Relaxed point defects in IrLa7O12 (R-3)

Each is one defect in a periodic cell, named by the atoms that it adds and removes. Nearby atoms may have rearranged, and its site needn't be the most stable one. Unless it was free, the lattice is the bulk crystal's, which may come from another functional.

O in place of one La atom (Ir3La20O37, charge -5), loosely relaxed in r2SCAN:
60
Lattice="0 0 -10.2521 5.3051 -9.1887 0 -5.3051 -9.1887 0" pbc="T T T"
O -1.528 -12.673 -10.197
O 2.029 -12.672 -9.606
O -1.335 -14.013 -9.527
O -0.699 -10.059 -9.367
O 3.393 -9.064 -9.436
O -4.054 -7.825 -9.37
O 0.648 -1.87 -9.181
La 1.012 -8.475 -8.573
La 1.642 -4.175 -8.633
La 3.62 -11.23 -8.51
La -2.818 -9.636 -8.451
La -2.732 -5.753 -8.538
La -0.013 -12.209 -8.342
O -1.225 -7.552 -7.762
O 1.681 -6.349 -7.82
O -0.785 -4.382 -7.818
O 1.499 -10.519 -7.551
O -2.231 -11.96 -7.473
O 1.021 -13.916 -7.161
Ir -0.071 -6.081 -6.772
O 3.881 -10.886 -6.152
O -3.357 -9.542 -6.211
O -0.677 -16.229 -5.831
O 0.699 -7.795 -5.793
O 1.147 -4.61 -5.812
O -1.911 -5.822 -5.724
O -0.78 -10.269 -5.376
La -2.526 -11.788 -5.158
La 1.546 -10.307 -5.176
La 5.238 -9.145 -5.092
La -1.67 -8.16 -5.12
La 2.586 -6.523 -5.092
La -0.943 -3.692 -5.053
La 0.931 -14.712 -4.976
O -1.165 -13.727 -4.273
O 1.918 -12.543 -4.208
O 3.036 -8.845 -4.134
O 0.702 -2.058 -4.061
O -3.806 -7.672 -4.042
Ir -0.025 -12.166 -3.356
O -0.785 -4.205 -2.754
O -1.269 -8.065 -2.71
O 2.248 -6.496 -2.725
O -1.963 -11.856 -2.615
O 1.168 -10.692 -2.445
O 0.904 -14.582 -2.18
La 2.76 -8.867 -1.755
La 0.935 -2.549 -1.769
La -1.405 -14.3 -1.738
La 2.447 -12.859 -1.68
La -3.528 -7.421 -1.662
La 0.04 -6.229 -1.737
La -0.877 -10.009 -1.448
O -0.567 -16.952 -1.286
O 4.151 -10.828 -1.033
O -3.353 -9.741 -0.871
O 1.308 -4.583 -0.667
O 0.79 -8.204 -0.637
O -2.014 -5.847 -0.573
Ir 0.014 -0.151 -0.026

O in place of one La atom (Ir3La20O37, charge -2, atomic moments summing to 0.9 μB), loosely relaxed in r2SCAN:
60
Lattice="0 0 -10.2521 5.3051 -9.1887 0 -5.3051 -9.1887 0" pbc="T T T"
O -1.567 -12.715 -10.154
Ir -0.009 -0.028 -10.242
O 2.149 -12.622 -9.605
O -1.355 -14.048 -9.488
O -0.74 -10.071 -9.439
O 3.506 -9.025 -9.395
O -4.136 -7.854 -9.362
O 0.655 -1.75 -9.158
La 0.983 -8.494 -8.61
La -2.667 -5.743 -8.576
La 1.684 -4.189 -8.589
La 0.035 -12.238 -8.437
La 3.665 -11.249 -8.433
La -2.756 -9.645 -8.397
O -1.225 -7.6 -7.773
O 1.674 -6.386 -7.842
O -0.752 -4.426 -7.781
O 1.472 -10.522 -7.533
O -2.14 -11.922 -7.437
O 1.093 -13.93 -7.255
Ir -0.065 -6.156 -6.759
O 3.909 -10.921 -6.133
O -3.131 -9.617 -6.094
O -0.645 -16.319 -5.9
O 0.691 -7.931 -5.829
O 1.172 -4.676 -5.819
O -1.87 -5.929 -5.652
La 1.653 -10.323 -5.205
La 2.611 -6.595 -5.154
La 0.929 -14.746 -5.128
La -2.564 -11.897 -5.145
La 0.003 -0.008 -5.113
La -1.617 -8.204 -4.99
La -0.926 -3.759 -5.044
O -1.157 -13.768 -4.384
O -0.646 -10.579 -4.418
O 1.913 -12.551 -4.292
O 3.113 -8.899 -4.138
O 0.733 -2.128 -4.084
O -3.817 -7.631 -4.041
Ir 0.003 -12.307 -3.391
O 2.159 -6.557 -2.773
O -0.735 -4.169 -2.716
O -1.385 -7.986 -2.632
O -1.919 -12.035 -2.542
O 0.691 -14.076 -2.395
O 1.159 -10.841 -2.363
La 2.754 -8.839 -1.816
La 0.971 -2.585 -1.793
La -3.63 -7.293 -1.748
La 0.007 -6.233 -1.716
La -1.605 -14.37 -1.645
La 2.566 -12.753 -1.642
La -0.9 -9.981 -1.521
O -0.64 -16.792 -1.208
O 4.263 -10.694 -1.087
O -3.517 -9.617 -1.024
O 0.79 -8.254 -0.7
O -2.151 -5.806 -0.666
O 1.33 -4.63 -0.642

O in place of one La atom (Ir3La20O37, charge -4, atomic moments summing to 1 μB), loosely relaxed in r2SCAN:
60
Lattice="0 0 -10.2521 5.3051 -9.1887 0 -5.3051 -9.1887 0" pbc="T T T"
O -1.545 -12.702 -10.185
O 2.088 -12.641 -9.603
O -1.358 -14.044 -9.518
O -0.718 -10.066 -9.45
O 3.386 -9.064 -9.436
O -4.047 -7.815 -9.383
O 0.669 -1.84 -9.219
La 1.006 -8.486 -8.616
La 1.676 -4.166 -8.608
La 3.641 -11.207 -8.502
La -2.789 -9.614 -8.478
La -2.701 -5.751 -8.547
La 0.014 -12.23 -8.421
O -1.215 -7.576 -7.78
O 1.674 -6.363 -7.84
O -0.755 -4.399 -7.811
O 1.436 -10.519 -7.517
O -2.153 -11.932 -7.434
O 1.03 -13.933 -7.216
Ir -0.067 -6.115 -6.776
O 3.892 -10.891 -6.163
O -3.222 -9.578 -6.17
O -0.674 -16.274 -5.875
O 0.689 -7.874 -5.831
O 1.156 -4.637 -5.821
O -1.903 -5.851 -5.72
La 1.583 -10.292 -5.176
La 0.92 -14.732 -5.051
La -2.555 -11.822 -5.135
La 5.271 -9.163 -5.125
La 2.589 -6.558 -5.134
La -0.939 -3.712 -5.067
La -1.656 -8.16 -5.046
O -0.768 -10.311 -4.606
O -1.188 -13.771 -4.331
O 1.924 -12.547 -4.27
O 3.076 -8.887 -4.134
O 0.717 -2.074 -4.069
O -3.824 -7.657 -4.047
Ir -0.017 -12.251 -3.409
O 2.194 -6.522 -2.767
O -1.348 -7.94 -2.661
O -0.762 -4.172 -2.749
O -1.942 -11.966 -2.572
O 1.155 -10.776 -2.419
O 0.821 -14.39 -2.285
La 2.757 -8.866 -1.759
La 0.938 -2.537 -1.754
La -1.523 -14.339 -1.708
La 2.512 -12.797 -1.666
La -3.592 -7.326 -1.676
La 0.024 -6.207 -1.718
La -0.91 -9.95 -1.545
O -0.615 -16.87 -1.256
O 4.15 -10.809 -1.046
O -3.373 -9.666 -0.943
O 0.78 -8.216 -0.688
O 1.332 -4.584 -0.656
O -2.073 -5.79 -0.606
Ir 0.009 -0.114 -0.047

O in place of one Ir atom (Ir2La21O37, charge -3), loosely relaxed in r2SCAN:
60
Lattice="0 0 -10.2521 5.3051 -9.1887 0 -5.3051 -9.1887 0" pbc="T T T"
O -1.333 -13.899 -9.616
O 2.146 -12.604 -9.588
O -0.861 -10.151 -9.539
O -3.863 -7.412 -9.261
O 0.825 -2.158 -9.278
O 3.158 -8.847 -9.203
O 4.6 -9.083 -8.851
La -3.025 -9.613 -8.72
La -0.735 -15.941 -8.567
La 3.792 -11.247 -8.567
La 0.8 -8.548 -8.566
La -2.507 -5.646 -8.606
La 1.716 -4.211 -8.612
La -0.01 -12.207 -8.524
O -1.171 -7.528 -7.771
O 1.842 -6.471 -7.742
O -0.623 -4.346 -7.748
O 0.773 -14.246 -7.499
O -2.12 -11.963 -7.479
O 1.342 -10.552 -7.488
Ir 0.006 -6.113 -6.757
O -3.205 -9.561 -6.264
O -0.717 -16.291 -6.178
O 3.891 -10.89 -6.187
O 0.659 -7.892 -5.789
O -1.872 -5.831 -5.785
O 1.201 -4.645 -5.772
La 0.919 -14.696 -5.157
La -2.582 -11.823 -5.192
La 1.653 -10.252 -5.179
La 5.3 -9.193 -5.212
La -1.689 -8.155 -5.102
La 2.57 -6.56 -5.095
La -0.9 -3.686 -5.049
O -1.197 -13.729 -4.471
O 1.884 -12.54 -4.465
O -0.698 -10.475 -4.479
O 3.188 -8.823 -4.105
O -3.926 -7.562 -4.086
O 0.733 -2.001 -4.081
Ir -0.003 -12.247 -3.502
O -1.356 -7.827 -2.785
O 2.125 -6.499 -2.801
O -0.748 -4.122 -2.766
O 0.653 -13.995 -2.521
O -1.828 -11.937 -2.499
O 1.18 -10.809 -2.506
La 0.009 -6.148 -1.767
La -1.659 -14.241 -1.709
La 2.543 -12.704 -1.69
La -0.883 -9.831 -1.675
La 2.904 -8.773 -1.696
La -3.733 -7.303 -1.626
La 0.832 -2.336 -1.624
O -0.768 -16.387 -1.133
O 3.96 -10.861 -1.123
O -3.209 -9.523 -1.063
O 0.832 -8.198 -0.679
O -2.142 -5.774 -0.721
O 1.398 -4.479 -0.726

O in place of one Ir atom (Ir2La21O37, charge -5), loosely relaxed in r2SCAN:
60
Lattice="0 0 -10.2521 5.3051 -9.1887 0 -5.3051 -9.1887 0" pbc="T T T"
O -1.342 -14.021 -9.59
O 2.181 -12.521 -9.582
O -0.865 -10.219 -9.595
O 3 -8.85 -9.384
O -3.851 -7.364 -9.416
O 0.83 -2.179 -9.417
La 3.877 -10.905 -8.657
La -0.754 -16.277 -8.64
La -0.015 -12.251 -8.556
La -3.12 -9.591 -8.643
La 0.78 -8.575 -8.638
La -2.503 -5.571 -8.636
La 1.722 -4.24 -8.641
O -5.293 -9.194 -7.823
O -1.223 -7.498 -7.774
O 1.783 -6.489 -7.773
O -0.587 -4.377 -7.765
O 0.834 -14.227 -7.492
O -2.144 -11.998 -7.491
O 1.194 -10.542 -7.443
Ir -0.009 -6.121 -6.753
O -0.773 -16.191 -6.177
O 3.769 -10.939 -6.189
O -3.029 -9.627 -6.165
O 0.654 -7.906 -5.778
O -1.889 -5.806 -5.777
O 1.205 -4.661 -5.772
La 5.3 -9.19 -5.43
La 0.904 -14.684 -5.189
La -2.57 -11.819 -5.191
La 1.632 -10.249 -5.177
La -1.683 -8.124 -5.089
La 2.559 -6.572 -5.093
La -0.904 -3.674 -5.096
O -1.187 -13.728 -4.421
O 1.865 -12.536 -4.41
O -0.702 -10.487 -4.396
O 3.183 -8.823 -4.154
O -3.944 -7.54 -4.166
O 0.724 -2.016 -4.17
Ir -0.009 -12.254 -3.435
O -1.411 -7.783 -2.783
O 2.132 -6.509 -2.787
O -0.744 -4.078 -2.784
O 0.663 -14.007 -2.459
O -1.858 -11.967 -2.454
O 1.169 -10.8 -2.449
La -0.006 -6.127 -1.801
La -1.656 -14.266 -1.67
La 2.557 -12.673 -1.667
La -0.934 -9.82 -1.675
La 2.853 -8.776 -1.682
La -3.728 -7.276 -1.667
La 0.865 -2.328 -1.677
O -0.767 -16.438 -1.136
O 3.996 -10.816 -1.143
O -3.257 -9.504 -1.149
O 0.699 -8.174 -0.766
O -2.122 -5.704 -0.751
O 1.411 -4.502 -0.757

La in place of one O atom (Ir3La22O35, charge +1), relaxed in r2SCAN:
60
Lattice="0 0 -10.2521 5.3051 -9.1887 0 -5.3051 -9.1887 0" pbc="T T T"
Ir 0.038 -18.253 -10.059
O -0.554 -10.497 -9.721
O -1.423 -13.825 -9.616
O 2.346 -12.548 -9.526
O 3.315 -8.889 -9.345
O 0.577 -1.814 -9.335
La -2.576 -10.124 -8.819
La -1.342 -15.871 -8.699
La -2.182 -5.517 -8.694
La 0.66 -8.554 -8.555
La 0.177 -12.402 -8.533
La 1.597 -4.112 -8.494
O -2.025 -7.944 -8.427
La 3.669 -11.023 -8.34
O 1.849 -6.393 -7.806
O 0.907 -14.705 -7.749
O -0.596 -4.194 -7.605
O -1.973 -11.97 -7.491
O 1.361 -10.564 -7.496
La -4.176 -7.922 -7.457
Ir -0.006 -6.136 -6.856
O -0.756 -16.444 -6.227
O -3.275 -9.522 -6.174
O 3.954 -10.762 -6.014
O 0.621 -7.949 -5.992
O -1.913 -5.918 -5.935
O 1.476 -4.367 -5.552
La 1.65 -10.202 -5.17
La 0.98 -14.585 -5.138
La -2.498 -11.769 -5.126
La 2.515 -6.453 -5.092
La -0.734 -3.716 -5.071
La -1.594 -8.108 -5.032
La 5.167 -9.245 -4.652
O -1.092 -13.696 -4.447
O 1.89 -12.506 -4.424
O -0.629 -10.388 -4.334
O 3.027 -8.692 -4.051
O -3.909 -7.433 -4.126
O 0.81 -2.004 -3.995
Ir 0.036 -12.213 -3.431
O -1.405 -7.772 -2.766
O -0.7 -4.135 -2.767
O 2.189 -6.422 -2.724
O 0.703 -13.996 -2.5
O -1.843 -11.933 -2.461
O 1.195 -10.75 -2.437
La -3.628 -7.144 -1.787
La -1.63 -14.163 -1.703
La 2.607 -12.617 -1.712
La -0.841 -9.814 -1.732
La 2.745 -8.759 -1.677
La 0.041 -6.107 -1.721
La 0.838 -2.43 -1.702
O 4.035 -10.701 -1.552
O -3.435 -9.384 -0.852
O -0.618 -16.496 -0.808
O -2.155 -5.723 -0.752
O 0.702 -8.161 -0.62
O 1.338 -4.458 -0.563

La in place of one O atom (Ir3La22O35, charge +3), loosely relaxed in r2SCAN:
60
Lattice="0 0 -10.2521 5.3051 -9.1887 0 -5.3051 -9.1887 0" pbc="T T T"
Ir -5.175 -9.011 -9.973
O -0.585 -10.405 -9.651
O -1.448 -13.787 -9.624
O 2.302 -12.532 -9.537
O 3.382 -8.888 -9.322
O 0.702 -1.758 -9.271
La -2.282 -5.439 -8.767
La -1.363 -15.841 -8.723
La -2.521 -9.935 -8.666
La 0.834 -8.602 -8.61
La 1.576 -4.049 -8.616
La 0.132 -12.357 -8.519
La 3.711 -11.029 -8.353
O -1.336 -7.614 -7.864
O 1.752 -6.392 -7.929
O 0.859 -14.63 -7.695
O -0.657 -4.256 -7.707
O -2.072 -11.898 -7.533
O 1.406 -10.587 -7.497
La -4.163 -7.762 -7.349
Ir -0.053 -6.132 -6.863
O -0.751 -16.579 -6.294
O -3.292 -9.503 -6.209
O 3.923 -10.812 -6.012
O 0.668 -7.865 -5.911
O -1.893 -5.882 -5.838
O 1.176 -4.748 -5.849
La -2.542 -11.872 -5.185
La 1.628 -10.225 -5.173
La 0.979 -14.545 -5.073
La -1.58 -8.156 -5.017
La 2.563 -6.561 -5.042
La -0.873 -3.74 -5.039
La 5.187 -9.331 -4.688
O -1.176 -13.734 -4.478
O 1.887 -12.499 -4.418
O -0.72 -10.465 -4.439
O -3.925 -7.458 -4.187
O 3.064 -8.738 -4.055
O 0.817 -2.142 -4.073
Ir -0.013 -12.226 -3.481
O -1.426 -7.802 -2.755
O 2.204 -6.449 -2.73
O -0.728 -4.12 -2.747
O 0.682 -14.002 -2.541
O -1.869 -11.942 -2.513
O 1.138 -10.765 -2.494
La -3.658 -7.163 -1.837
La -1.637 -14.154 -1.708
La 2.578 -12.598 -1.717
La -0.873 -9.829 -1.7
La 2.785 -8.763 -1.681
La 0.033 -6.127 -1.749
La 0.845 -2.404 -1.709
O 4.042 -10.72 -1.461
O -0.587 -16.493 -0.762
O -2.184 -5.752 -0.757
O -3.342 -9.31 -0.733
O 0.737 -8.196 -0.67
O 1.334 -4.429 -0.647

La in place of one O atom (Ir3La22O35, charge +5), loosely relaxed in r2SCAN:
60
Lattice="0 0 -10.2521 5.3051 -9.1887 0 -5.3051 -9.1887 0" pbc="T T T"
O -1.271 -13.79 -9.628
O 2.14 -12.655 -9.474
O -0.85 -10.15 -9.534
O -4.022 -7.729 -9.39
O 0.815 -1.811 -9.434
O 3.739 -8.952 -9.012
La 0.587 -8.468 -8.856
La -0.742 -15.797 -8.835
La 3.896 -11.43 -8.653
La -2.546 -5.736 -8.593
La 1.754 -4.202 -8.599
La 0.04 -12.162 -8.467
La -2.851 -9.652 -8.361
O -0.605 -4.423 -7.886
O -1.203 -7.59 -7.735
O 2.034 -6.524 -7.735
O -2.127 -11.866 -7.501
O 0.622 -14.473 -7.445
O 1.461 -10.341 -7.433
La 2.982 -8.783 -6.884
Ir 0.064 -6.126 -6.826
O 4.164 -10.654 -6.283
O -3.191 -9.567 -6.025
O -1.79 -5.749 -5.866
O 1.177 -4.62 -5.86
O 0.753 -7.825 -5.731
La -2.525 -11.842 -5.204
La 1.067 -14.501 -5.123
La -1.654 -8.032 -5.071
La -0.882 -3.636 -5.06
La 1.382 -10.256 -4.86
La 2.452 -6.303 -4.839
La -5.067 -9.345 -4.658
O -1.163 -13.764 -4.373
O 1.895 -12.456 -4.339
O -0.794 -10.461 -4.289
O 3.212 -8.659 -4.317
O -3.965 -7.366 -4.208
O 0.802 -2.198 -4.049
Ir -0.035 -12.26 -3.382
O -1.487 -7.769 -2.751
O 2.125 -6.517 -2.692
O -0.796 -4.071 -2.746
O 0.694 -13.973 -2.441
O -1.874 -12.016 -2.423
O 1.118 -10.759 -2.416
La 2.751 -8.752 -1.825
La -3.653 -7.116 -1.784
La -1.648 -14.222 -1.652
La -1.05 -9.821 -1.683
La -0.068 -6.109 -1.731
La 0.914 -2.532 -1.701
La 2.532 -12.666 -1.608
O -3.589 -9.452 -1.308
O 4.085 -10.645 -0.961
O -0.74 -16.617 -0.943
O 0.736 -8.233 -0.82
O -2.155 -5.721 -0.649
O 1.43 -4.553 -0.634
Ir -5.25 -9.206 -0.062

La in place of one O atom (Ir3La22O35, charge -1), relaxed in r2SCAN:
60
Lattice="0 0 -10.2521 5.3051 -9.1887 0 -5.3051 -9.1887 0" pbc="T T T"
Ir -5.239 -9.107 -10.117
O -0.577 -10.532 -9.768
O -1.46 -13.76 -9.646
O 2.434 -12.522 -9.503
O 3.385 -8.965 -9.387
O 0.58 -1.839 -9.358
La -1.28 -15.881 -8.803
La -2.566 -10.149 -8.807
La 0.212 -12.414 -8.595
O -1.912 -7.992 -8.604
O 1.829 -6.465 -8.612
La 0.609 -8.487 -8.546
La -2.139 -5.565 -8.542
La 1.613 -4.167 -8.482
La 3.689 -11.025 -8.297
O 0.815 -14.725 -8.171
O -1.909 -11.976 -7.479
O 1.379 -10.571 -7.488
O -0.607 -4.191 -7.462
La -4.152 -7.868 -7.418
Ir 0.135 -6.092 -6.621
O -0.726 -16.361 -6.167
O -3.195 -9.479 -6.152
O -2.884 -6.449 -6.198
O 3.97 -10.745 -5.984
O 0.817 -7.972 -5.974
O 1.568 -4.31 -5.708
La -2.446 -11.707 -5.151
La 1.679 -10.213 -5.169
La -1.485 -7.965 -5.1
La 2.506 -6.451 -5.004
La -0.66 -3.695 -5.034
La 0.83 -14.655 -4.879
La 5.192 -9.234 -4.603
O 1.876 -12.525 -4.377
O -1.202 -13.652 -4.302
O -0.59 -10.359 -4.319
O 3.05 -8.7 -4.027
O 0.838 -2.044 -4.034
O -4.142 -7.466 -3.774
Ir 0.026 -12.171 -3.373
O -1.405 -7.667 -2.779
O -0.685 -4.159 -2.76
O 2.184 -6.431 -2.677
O 0.683 -13.933 -2.38
O -1.857 -11.863 -2.427
O 1.205 -10.745 -2.402
La -1.671 -14.106 -1.679
La 2.645 -12.615 -1.675
O 4.043 -10.708 -1.675
La -0.864 -9.747 -1.745
La 2.754 -8.764 -1.659
La 0.869 -2.389 -1.706
La -3.596 -7.139 -1.584
La 0.052 -6.098 -1.642
O -3.363 -9.428 -0.856
O -0.619 -16.51 -0.821
O 0.682 -8.222 -0.68
O -2.07 -5.673 -0.644
O 1.352 -4.364 -0.616

La in place of one O atom (Ir3La22O35, charge +2, atomic moments summing to 0.9 μB), loosely relaxed in r2SCAN:
60
Lattice="0 0 -10.2521 5.3051 -9.1887 0 -5.3051 -9.1887 0" pbc="T T T"
Ir 0.083 -18.224 -10.029
O -0.548 -10.469 -9.704
O -1.426 -13.808 -9.614
O 2.343 -12.549 -9.512
O 3.353 -8.874 -9.337
O 0.618 -1.79 -9.32
La -2.544 -10.06 -8.772
La -1.334 -15.856 -8.697
La -2.188 -5.474 -8.708
La 0.725 -8.554 -8.569
La 1.602 -4.063 -8.559
La 0.169 -12.384 -8.518
La 3.694 -11.008 -8.343
O -1.783 -7.913 -8.165
O 1.835 -6.368 -7.832
O 0.926 -14.681 -7.728
O -0.613 -4.179 -7.632
O -1.998 -11.944 -7.505
O 1.373 -10.539 -7.508
La -4.145 -7.874 -7.44
Ir 0.025 -6.051 -6.788
O -0.725 -16.498 -6.242
O -3.338 -9.545 -6.18
O 3.916 -10.777 -6.001
O 0.622 -7.879 -5.954
O -1.873 -5.896 -5.878
O 1.363 -4.5 -5.75
La -2.541 -11.84 -5.157
La 1.63 -10.209 -5.17
La 0.975 -14.571 -5.119
La 2.558 -6.511 -5.065
La -1.613 -8.158 -5.032
La -0.836 -3.708 -5.045
La 5.187 -9.283 -4.673
O -1.141 -13.727 -4.463
O 1.88 -12.501 -4.44
O -0.687 -10.431 -4.396
O -3.902 -7.442 -4.157
O 3.042 -8.708 -4.053
O 0.789 -2.089 -4.028
Ir 0.006 -12.226 -3.468
O -1.408 -7.794 -2.772
O 2.195 -6.428 -2.732
O -0.734 -4.124 -2.747
O 0.692 -14.003 -2.531
O -1.858 -11.946 -2.493
O 1.165 -10.757 -2.486
La -3.642 -7.155 -1.816
La -1.631 -14.159 -1.699
La 2.575 -12.608 -1.703
La -0.863 -9.834 -1.728
La 2.764 -8.758 -1.671
La 0.035 -6.117 -1.745
La 0.832 -2.414 -1.697
O 4.016 -10.72 -1.493
O -0.603 -16.489 -0.793
O -3.394 -9.356 -0.813
O -2.166 -5.751 -0.732
O 0.717 -8.171 -0.635
O 1.332 -4.448 -0.605

La in place of one O atom (Ir3La22O35, charge +6, atomic moments summing to 0.9 μB), loosely relaxed in r2SCAN:
60
Lattice="0 0 -10.2521 5.3051 -9.1887 0 -5.3051 -9.1887 0" pbc="T T T"
O -1.262 -13.757 -9.651
O 2.171 -12.631 -9.469
O -0.88 -10.127 -9.529
O 0.844 -1.786 -9.476
O -4.064 -7.803 -9.426
O 3.952 -8.973 -8.929
La -0.761 -15.748 -8.838
La 0.589 -8.464 -8.826
La 3.921 -11.456 -8.596
La -2.538 -5.727 -8.59
La 1.765 -4.202 -8.59
La 0.051 -12.139 -8.499
La -2.838 -9.66 -8.279
O -0.601 -4.433 -7.894
O -1.218 -7.598 -7.729
O 2.055 -6.53 -7.744
O 0.626 -14.465 -7.479
O -2.109 -11.858 -7.494
O 1.539 -10.323 -7.481
La 3.058 -8.784 -6.845
Ir 0.062 -6.135 -6.835
O 4.18 -10.673 -6.235
O -3.197 -9.577 -5.963
O -1.784 -5.752 -5.876
O 1.173 -4.621 -5.886
O 0.753 -7.84 -5.754
La 1.052 -14.486 -5.153
La -2.516 -11.853 -5.195
La -1.656 -8.023 -5.051
La -0.882 -3.648 -5.038
La 1.37 -10.269 -4.899
La 2.432 -6.295 -4.855
La -5.046 -9.362 -4.552
O -1.162 -13.771 -4.357
O 1.885 -12.456 -4.333
O -0.788 -10.464 -4.279
O 3.212 -8.655 -4.328
O -3.966 -7.337 -4.228
O 0.814 -2.256 -4.039
Ir -0.036 -12.258 -3.373
O -1.521 -7.787 -2.719
O 2.087 -6.513 -2.707
O -0.805 -4.073 -2.705
O 0.696 -13.965 -2.433
O -1.879 -12.013 -2.41
O 1.112 -10.746 -2.419
La 2.703 -8.728 -1.883
La -3.676 -7.038 -1.834
La -1.656 -14.232 -1.668
La -1.03 -9.827 -1.676
La -0.088 -6.129 -1.694
La 0.925 -2.613 -1.715
La 2.524 -12.655 -1.596
O -3.847 -9.425 -1.508
O -0.767 -16.627 -0.956
O 4.119 -10.568 -0.964
O 0.73 -8.249 -0.808
O -2.185 -5.716 -0.637
O 1.435 -4.598 -0.613
Ir -5.244 -9.205 -0.109

La in place of one O atom (Ir3La22O35, charge +4, atomic moments summing to 0.4 μB), relaxed in r2SCAN:
60
Lattice="0 0 -10.2521 5.3051 -9.1887 0 -5.3051 -9.1887 0" pbc="T T T"
O -1.299 -13.809 -9.589
O -0.869 -10.142 -9.555
O 2.156 -12.632 -9.525
O -4.003 -7.717 -9.389
O 0.807 -1.809 -9.413
O 3.726 -8.935 -9.001
La 0.577 -8.478 -8.86
La -0.687 -15.794 -8.743
La 3.868 -11.394 -8.635
La -2.509 -5.707 -8.607
La 1.75 -4.194 -8.599
La 0.05 -12.156 -8.496
La -2.849 -9.647 -8.357
O -0.608 -4.392 -7.858
O 1.982 -6.511 -7.763
O -1.21 -7.589 -7.738
O 0.726 -14.348 -7.503
O -2.123 -11.866 -7.495
O 1.424 -10.371 -7.47
La 2.937 -8.715 -6.87
Ir 0.054 -6.124 -6.824
O 4.08 -10.668 -6.275
O -3.164 -9.572 -6.023
O -1.8 -5.761 -5.854
O 1.184 -4.636 -5.844
O 0.749 -7.826 -5.744
La 1.008 -14.565 -5.167
La -2.538 -11.837 -5.196
La -1.64 -8.036 -5.061
La -0.892 -3.638 -5.075
La 1.402 -10.324 -4.896
La 2.509 -6.325 -4.858
La -5.102 -9.284 -4.735
O -1.17 -13.759 -4.359
O 1.874 -12.516 -4.343
O -0.784 -10.482 -4.288
O 3.141 -8.744 -4.249
O -3.913 -7.384 -4.162
O 0.776 -2.159 -4.076
Ir -0.038 -12.279 -3.371
O -0.778 -4.065 -2.758
O -1.462 -7.776 -2.743
O 2.16 -6.513 -2.689
O 0.684 -13.991 -2.419
O -1.879 -12.022 -2.409
O 1.128 -10.776 -2.418
La 2.756 -8.761 -1.824
La -3.648 -7.123 -1.773
La -0.045 -6.107 -1.76
La -1.038 -9.827 -1.693
La 0.911 -2.512 -1.718
La -1.641 -14.236 -1.616
La 2.544 -12.673 -1.63
O -3.576 -9.455 -1.281
O 4.094 -10.642 -0.95
O -0.733 -16.618 -0.927
O 0.729 -8.23 -0.821
O -2.126 -5.719 -0.666
O 1.419 -4.537 -0.641
Ir -5.249 -9.198 -0.045

Ir in place of one O atom (Ir4La21O35, charge +1), loosely relaxed in r2SCAN:
60
Lattice="0 0 -10.2521 5.3051 -9.1887 0 -5.3051 -9.1887 0" pbc="T T T"
Ir -0.002 -18.358 -10.186
O -1.409 -13.8 -9.673
O 2.123 -12.654 -9.504
O -0.777 -10.136 -9.549
O -4.094 -7.67 -9.303
O 0.702 -1.741 -9.256
O 3.587 -8.893 -8.883
La -0.898 -15.814 -8.659
La -0.034 -12.205 -8.552
La 0.921 -8.523 -8.557
La -2.618 -5.716 -8.587
La 1.628 -4.054 -8.632
La 3.689 -11.287 -8.374
La -2.765 -9.568 -8.443
O 1.699 -6.303 -7.973
O -0.732 -4.37 -7.911
O -1.2 -7.57 -7.845
O -2.149 -11.854 -7.514
O 1.368 -10.617 -7.491
O 0.599 -14.371 -7.437
Ir -0.072 -6.069 -6.879
Ir 3.639 -8.578 -6.791
O -3.029 -9.584 -6.087
O 3.874 -11.124 -6.006
O -1.932 -5.828 -5.855
O 1.153 -4.586 -5.944
O 0.62 -7.787 -5.845
La -2.461 -11.849 -5.19
La 1.656 -10.304 -5.226
La 2.475 -6.442 -5.187
La 1.01 -14.582 -5.123
La -5.093 -9.362 -5.025
La -1.591 -8.09 -5.015
La -0.867 -3.802 -4.934
O 3.269 -8.615 -4.615
O -1.145 -13.743 -4.383
O -0.652 -10.488 -4.38
O 1.889 -12.545 -4.326
O -3.948 -7.462 -4.129
O 0.837 -2.174 -4.052
Ir 0.026 -12.236 -3.386
O 2.101 -6.55 -2.833
O -1.422 -7.793 -2.67
O -0.766 -4.075 -2.596
O 0.693 -13.993 -2.392
O -1.839 -11.943 -2.413
O 1.205 -10.741 -2.442
La 2.753 -8.737 -1.941
La -1.685 -14.227 -1.725
La -3.691 -7.177 -1.749
La 0.883 -2.42 -1.713
La 2.534 -12.661 -1.56
La -0.899 -9.83 -1.623
La -0.005 -6.14 -1.604
O -3.526 -9.448 -1.05
O -0.793 -16.624 -0.926
O 4.062 -10.579 -0.927
O 0.919 -8.228 -0.703
O -2.184 -5.761 -0.657
O 1.416 -4.448 -0.721
